Relaxed point defects in Ba2HfO4 (I4/mmm)

Each is one defect in a periodic cell, named by the atoms that it adds and removes. Nearby atoms may have rearranged, and its site needn't be the most stable one. Unless it was free, the lattice is the bulk crystal's, which may come from another functional.

N in place of one O atom (Ba18Hf9NO35, charge +1, atomic moments summing to 1.3 μB), relaxed in r2SCAN:
63
Lattice="-6.2496 -6.2496 -6.7423 -6.2496 6.2496 -6.7423 6.2496 -6.2496 -6.7423" pbc="T T T"
N -6.253 -6.205 -18.113
O -4.168 -4.174 -15.572
Ba -2.109 -10.388 -15.486
Ba -2.083 -6.256 -15.476
Ba -6.246 -2.097 -15.474
Ba -2.114 -2.123 -15.489
Ba -6.248 -6.244 -15.334
O 0.003 -10.45 -13.451
O -2.081 -8.338 -13.491
O -4.167 -6.252 -13.465
O -6.247 -4.176 -13.462
Hf -4.159 -4.166 -13.484
O -2.08 -4.171 -13.491
O -8.331 -2.087 -13.49
O -4.161 -2.087 -13.491
Hf -4.164 -0.004 -13.487
O -10.44 -0.008 -13.436
O -2.053 -0.008 -13.432
Ba -2.077 -6.252 -11.497
Ba -10.361 -2.137 -11.508
Ba -6.247 -2.08 -11.495
Ba -2.132 -2.138 -11.507
O 0.002 -8.34 -11.397
O 0.003 -4.154 -11.401
O -4.129 -4.135 -11.396
O -8.329 -0.002 -11.399
O -4.166 -0.003 -11.399
O -6.248 -6.243 -8.913
O -2.121 -6.258 -8.827
O 2.129 -6.256 -8.826
O -6.247 -2.129 -8.825
O -2.07 -2.079 -8.834
O 2.075 -2.078 -8.834
O -6.246 2.096 -8.831
O -2.077 2.077 -8.828
Ba 0.002 -4.16 -8.734
Ba -4.135 -4.138 -8.744
Ba -4.16 -0.005 -8.733
Ba -4.131 4.126 -8.746
O 0.003 -6.254 -6.756
O -2.082 -4.17 -6.752
O 2.088 -4.17 -6.753
O -6.246 -0.007 -6.753
Hf -2.079 -6.253 -6.745
Hf -6.247 -2.087 -6.738
O -4.163 -2.088 -6.749
Hf -2.083 -2.09 -6.745
O 0.003 -2.084 -6.722
Hf 2.088 -2.089 -6.746
O -2.076 -0.003 -6.722
Hf -6.247 2.076 -6.745
O -4.164 2.078 -6.747
Hf -2.085 2.084 -6.741
O -6.246 4.182 -6.741
Ba 0.004 -4.179 -4.755
Ba -4.108 -4.115 -4.761
Ba 4.112 -4.115 -4.76
Ba -4.165 -0.004 -4.754
Ba 0.004 -0.006 -4.771
O -2.111 -2.116 -4.655
O 2.114 -2.114 -4.655
O -2.117 2.115 -4.653
Hf 0.004 -0.012 -0.179

N in place of one O atom (Ba18Hf9NO35, charge +3), loosely relaxed in r2SCAN:
63
Lattice="-6.2496 -6.2496 -6.7423 -6.2496 6.2496 -6.7423 6.2496 -6.2496 -6.7423" pbc="T T T"
O -6.251 -4.925 -18.758
O -4.153 -8.305 -15.599
O -4.16 -4.22 -15.565
Ba -2.089 -6.28 -15.477
Ba -2.125 -2.161 -15.489
Ba -6.25 -2.131 -15.497
Ba -6.248 -6.225 -15.434
O -2.067 -8.474 -13.466
O -4.15 -6.282 -13.488
O -6.249 -4.24 -13.494
Hf -4.163 -4.196 -13.481
O -2.082 -4.191 -13.489
Hf 0 -4.2 -13.477
O -8.351 -2.108 -13.493
O -4.148 -2.109 -13.494
O -6.25 -0.051 -13.52
Hf -8.316 -0.031 -13.5
Hf -4.184 -0.031 -13.501
Hf 0 -8.238 -13.418
O -10.485 0.038 -13.368
O -2.015 0.037 -13.369
O 0 -2.098 -13.321
N 0.001 -10.523 -13.139
Ba -2.091 -6.255 -11.458
Ba -2.193 -2.2 -11.492
Ba -6.249 -2.129 -11.47
O 0.003 -8.166 -11.382
O 0 -4.242 -11.402
O -4.135 -4.141 -11.402
O -8.315 -0.016 -11.399
O -4.184 -0.014 -11.399
O -2.094 -2.055 -8.856
O -2.186 -6.283 -8.811
O 2.185 -6.284 -8.812
Ba -4.108 -4.157 -8.77
Ba -0.001 -4.203 -8.752
Ba 4.108 -4.159 -8.769
O -2.09 2.027 -8.822
O -6.248 2.189 -8.816
O -6.251 -2.332 -8.733
Ba -4.161 -0.032 -8.735
Ba -4.123 4.089 -8.747
O -2.033 -4.188 -6.773
O 2.033 -4.188 -6.773
Hf -2.065 -2.101 -6.781
O 0 -2.061 -6.807
Hf 2.066 -2.1 -6.781
O -6.25 -0.003 -6.849
O -4.181 -2.223 -6.725
O -2.099 -0.032 -6.747
O -4.167 2.058 -6.747
Hf -2.086 2.054 -6.738
Ba -0.001 -4.187 -4.757
Ba 0 -0.035 -4.774
Ba -4.058 4.051 -4.751
O -2.048 -2.106 -4.678
O 2.048 -2.107 -4.678
Ba -4.158 -0.005 -4.715
O -2.115 2.109 -4.659
Ba -3.81 -4.103 -4.645
Ba 3.809 -4.104 -4.644
O 0.001 -0.047 -2.131
Hf 0 -0.173 -0.211

N in place of one O atom (Ba18Hf9NO35, atomic moments summing to 0.7 μB), loosely relaxed in r2SCAN:
63
Lattice="-6.2496 -6.2496 -6.7423 -6.2496 6.2496 -6.7423 6.2496 -6.2496 -6.7423" pbc="T T T"
O -6.251 -6.18 -18.15
O -4.157 -4.171 -15.575
Ba -6.25 -6.243 -15.475
Ba -2.094 -6.241 -15.474
Ba -6.252 -2.096 -15.475
Ba -2.092 -2.097 -15.473
O -2.097 -8.264 -13.486
O -4.188 -6.246 -13.485
Hf -8.328 -4.169 -13.485
O -6.251 -4.168 -13.485
Hf -4.173 -4.169 -13.486
O -2.091 -4.169 -13.486
O -8.314 -2.091 -13.485
O -4.188 -2.092 -13.485
O -10.404 -0.072 -13.485
O -2.097 -0.073 -13.486
Hf -8.331 -0.009 -13.485
O -6.251 -0.006 -13.485
Hf -4.17 -0.009 -13.485
Ba -6.251 -6.241 -11.496
Ba -2.093 -6.241 -11.497
Ba -6.25 -2.097 -11.496
Ba -2.092 -2.096 -11.498
O -0.002 -8.403 -11.408
O -4.157 -4.169 -11.396
O -0.002 -4.167 -11.391
O -8.324 -0.01 -11.394
O -4.177 -0.009 -11.394
O -2.074 -6.262 -8.834
O 2.073 -6.262 -8.834
O -6.25 -6.183 -8.821
O -6.251 -2.157 -8.821
O -2.074 -2.08 -8.834
O 2.072 -2.079 -8.835
O -6.25 2.079 -8.838
O -2.095 2.079 -8.833
Ba -4.136 -4.168 -8.734
Ba -0.001 -4.17 -8.729
Ba 4.134 -4.169 -8.734
Ba -4.159 0.007 -8.731
Ba -4.159 4.153 -8.731
N -6.25 -4.168 -6.743
O -2.101 -4.169 -6.743
O 2.099 -4.169 -6.744
Hf -2.082 -2.079 -6.743
O -0.001 -2.085 -6.743
Hf 2.079 -2.079 -6.744
Hf -6.251 -2.044 -6.743
O -4.154 -2.014 -6.742
O -6.251 0.027 -6.743
O -2.063 0.003 -6.744
Hf -6.251 2.081 -6.743
O -4.161 2.08 -6.743
O -6.251 4.135 -6.744
Hf -6.25 6.206 -6.743
Ba -4.134 -4.168 -4.752
Ba -0.001 -4.169 -4.757
Ba 4.133 -4.167 -4.752
Ba -4.159 0.009 -4.755
Ba -4.16 4.154 -4.756
O -2.075 -2.076 -4.652
O 2.071 -2.076 -4.652
O -2.097 2.082 -4.653

N in place of one O atom (Ba18Hf9NO35, charge +2, atomic moments summing to 0.7 μB), loosely relaxed in r2SCAN:
63
Lattice="-6.2496 -6.2496 -6.7423 -6.2496 6.2496 -6.7423 6.2496 -6.2496 -6.7423" pbc="T T T"
O -6.25 -5.084 -18.679
O -4.166 -8.298 -15.604
O -4.15 -4.204 -15.566
Ba -2.099 -6.279 -15.469
Ba -6.249 -6.218 -15.45
Ba -2.134 -2.152 -15.488
Ba -6.25 -2.116 -15.492
O -2.082 -8.398 -13.469
O -4.179 -6.267 -13.497
O -6.25 -4.23 -13.488
Hf -4.168 -4.191 -13.481
O -2.083 -4.191 -13.489
Hf 0 -4.203 -13.475
O -8.323 -2.111 -13.486
O -4.176 -2.111 -13.486
Hf -8.325 -0.03 -13.5
O -6.249 -0.039 -13.503
Hf -4.174 -0.03 -13.501
Hf 0 -8.275 -13.407
O -10.451 -0.05 -13.434
O -2.048 -0.05 -13.434
O 0 -2.107 -13.32
N 0 -10.552 -13.084
Ba -2.097 -6.258 -11.473
Ba -10.311 -2.18 -11.501
Ba -2.188 -2.181 -11.501
Ba -6.25 -2.118 -11.475
O 0.002 -8.16 -11.372
O -0.001 -4.253 -11.4
O -4.129 -4.136 -11.394
O -8.313 -0.01 -11.397
O -4.187 -0.009 -11.397
O -2.082 -2.05 -8.861
O -2.127 -6.287 -8.823
O 2.128 -6.288 -8.823
O -2.1 2.043 -8.823
O -6.248 2.18 -8.816
Ba -4.135 -4.171 -8.739
Ba 0 -4.199 -8.748
Ba 4.135 -4.171 -8.739
O -6.25 -2.358 -8.733
Ba -4.15 -0.029 -8.726
Ba -4.114 4.098 -8.746
O -2.058 -4.183 -6.777
O 2.058 -4.183 -6.777
Hf -2.069 -2.09 -6.778
O 0 -2.072 -6.804
Hf 2.069 -2.09 -6.778
O -6.249 -0.014 -6.846
O -2.07 -0.018 -6.755
O -4.168 -2.149 -6.727
O -4.166 2.059 -6.746
Hf -2.082 2.059 -6.738
Ba 0 -4.182 -4.767
Ba 0 -0.043 -4.776
Ba -3.873 -4.098 -4.678
Ba 3.872 -4.098 -4.678
O -2.034 -2.089 -4.677
O 2.033 -2.089 -4.677
Ba -4.152 -0.008 -4.731
O -2.121 2.114 -4.652
O 0 0 -2.13
Hf 0 -0.152 -0.189

N in place of one O atom (Ba48Hf24NO95, charge -1), relaxed in r2SCAN:
168
Lattice="-12.4991 8.3327 0 -12.4991 -8.3327 0 0 8.3327 13.4847" pbc="T T T"
Hf -12.499 -8.288 0
N -12.499 -6.25 0
Hf -16.662 -4.161 0
Hf -12.499 -4.211 0
Hf -8.336 -4.161 0
O -14.599 -4.116 0
O -10.4 -4.115 0
O -20.815 -2.09 0
O -16.683 -2.076 0
O -8.315 -2.076 0
O -4.184 -2.09 0
O -12.5 -2.039 0
O -22.899 -0.051 0
O -2.1 -0.051 0
Hf -20.835 -0.005 0
O -18.749 0.005 0
Hf -16.669 0.002 0
O -14.588 0.013 0
Hf -12.499 0.001 0
O -10.41 0.013 0
Hf -8.33 0.002 0
O -6.25 0.005 0
Hf -4.163 -0.006 0
O -20.841 2.083 0
O -16.675 2.083 0
O -12.499 2.083 0
O -8.323 2.083 0
O -4.157 2.083 0
O -18.749 4.162 0
Hf -16.669 4.165 0
O -14.588 4.153 0
Hf -12.499 4.165 0
O -10.41 4.154 0
Hf -8.33 4.165 0
O -6.249 4.162 0
O -12.499 6.205 0
Ba -18.749 -2.083 1.984
Ba -14.563 -2.086 1.972
Ba -10.436 -2.086 1.972
Ba -6.25 -2.083 1.984
Ba -22.933 2.083 1.966
Ba -18.753 2.083 1.982
Ba -14.579 2.084 1.982
Ba -10.42 2.084 1.982
Ba -6.245 2.083 1.982
Ba -2.065 2.083 1.966
Ba -14.563 6.253 1.973
Ba -10.436 6.253 1.973
O -16.677 -4.161 2.092
O -8.321 -4.161 2.092
O -12.5 -4.082 2.113
O -20.82 -0.005 2.092
O -16.672 0.007 2.092
O -12.499 0.026 2.098
O -8.327 0.007 2.092
O -4.179 -0.005 2.092
O -12.499 4.141 2.098
O -16.672 4.16 2.092
O -8.327 4.16 2.092
O -12.499 8.248 2.112
Ba -12.499 -4.164 4.75
O -14.585 -2.082 4.654
O -10.413 -2.082 4.654
O -22.924 2.083 4.657
O -18.751 2.083 4.653
O -14.588 2.083 4.652
O -10.41 2.083 4.652
O -6.248 2.083 4.653
O -2.075 2.083 4.657
O -18.749 6.249 4.654
O -14.585 6.248 4.654
O -10.413 6.249 4.654
O -6.25 6.249 4.654
Ba -12.499 8.33 4.75
Ba -16.666 -0.001 4.751
Ba -12.499 0.002 4.751
Ba -8.333 -0.001 4.751
Ba -20.835 4.166 4.75
Ba -16.665 4.167 4.751
Ba -12.499 4.164 4.751
Ba -8.333 4.167 4.751
Ba -4.163 4.166 4.75
Ba -16.662 8.333 4.75
Ba -8.336 8.333 4.75
Hf -14.583 -2.083 6.742
O -12.499 -2.083 6.742
Hf -10.415 -2.083 6.742
O -14.583 0 6.741
O -10.415 0 6.741
O -6.25 0 6.742
O -20.832 2.083 6.741
Hf -18.749 2.083 6.742
O -16.666 2.083 6.743
Hf -14.581 2.083 6.742
O -12.499 2.083 6.73
Hf -10.417 2.083 6.742
O -8.333 2.083 6.743
Hf -6.25 2.083 6.742
O -4.167 2.083 6.741
O -22.914 4.167 6.744
O -18.749 4.166 6.742
O -14.583 4.167 6.741
O -10.415 4.167 6.741
O -6.25 4.166 6.742
O -2.084 4.167 6.744
O -20.831 6.25 6.742
Hf -18.749 6.25 6.742
O -16.666 6.25 6.742
Hf -14.583 6.25 6.742
O -12.499 6.25 6.742
Hf -10.415 6.25 6.742
O -8.332 6.25 6.742
Hf -6.25 6.25 6.742
O -4.167 6.25 6.742
O -14.583 8.333 6.744
O -10.415 8.333 6.744
O -6.25 8.333 6.742
Hf -14.581 10.416 6.742
Hf -10.417 10.416 6.742
O -12.499 10.416 6.754
Ba -16.662 0.001 8.735
Ba -12.499 -0.002 8.735
Ba -8.336 0.001 8.735
Ba -20.832 4.167 8.734
Ba -16.662 4.166 8.734
Ba -12.499 4.169 8.735
Ba -8.337 4.166 8.735
Ba -4.166 4.167 8.734
Ba -16.666 8.332 8.734
Ba -12.499 8.336 8.733
Ba -8.333 8.332 8.734
Ba -12.499 12.497 8.733
O -18.747 2.083 8.831
O -14.574 2.083 8.827
O -10.425 2.083 8.827
O -6.251 2.084 8.831
O -22.913 6.249 8.83
O -18.749 6.25 8.831
O -6.25 6.25 8.831
O -2.086 6.249 8.83
O -14.585 6.251 8.83
O -10.413 6.251 8.83
O -14.588 10.416 8.833
O -10.41 10.416 8.833
O -12.5 -0.084 11.372
O -16.678 4.172 11.392
O -8.321 4.172 11.393
O -12.499 4.251 11.372
O -20.82 8.328 11.393
O -16.672 8.339 11.392
O -8.327 8.339 11.392
O -4.178 8.328 11.393
O -12.499 8.359 11.386
O -16.672 12.493 11.392
O -12.499 12.474 11.386
O -8.327 12.493 11.392
Ba -14.564 2.083 11.519
Ba -10.435 2.083 11.519
Ba -18.749 6.25 11.501
Ba -14.562 6.246 11.512
Ba -10.436 6.246 11.512
Ba -6.249 6.25 11.501
Ba -22.935 6.253 11.512
Ba -2.063 6.253 11.512
Ba -18.754 10.416 11.502
Ba -14.579 10.416 11.503
Ba -10.42 10.416 11.503
Ba -6.245 10.416 11.502
